Relaxed surfaces of Hf2N4C (P-3m1)

Miller indices refer to the conventional cell with roughly a = 3.5 Å, c = 7.7 Å. A slab's termination, or an adsorbate's site, needn't be the most stable one. Unless it was free, the lattice is the bulk crystal's, which may come from another functional.

A (10-11) slab (4 C, 8 Hf and 16 N atoms), relaxed in r2SCAN:
28
Lattice="3.5147 0 0 1.7574 8.597 0 0 0 25.0908" pbc="T T F"
N 1.757 6.844 7.501
N 1.757 1.642 8.017
C 1.757 2.862 8.222
Hf 3.515 5.983 8.254
Hf 3.515 0.043 8.464
N 1.757 4.064 8.473
N 3.515 7.846 9.238
N 3.515 5.446 10.287
N 3.515 0.491 10.951
Hf 1.757 4.602 11.041
C 3.515 1.696 11.157
Hf 3.515 7.372 11.26
N 3.515 2.9 11.372
N 1.757 6.531 11.983
N 1.757 4.197 13.108
N 3.515 7.828 13.719
Hf 3.515 3.356 13.831
C 1.757 0.435 13.933
N 1.757 1.64 14.139
Hf 1.757 6.126 14.05
N 3.515 5.282 14.804
N 3.515 2.882 15.853
Hf 1.757 2.088 16.627
N 1.757 6.664 16.618
Hf 3.515 4.745 16.837
C 1.757 7.866 16.869
N 3.515 0.489 17.074
N 1.757 3.884 17.589
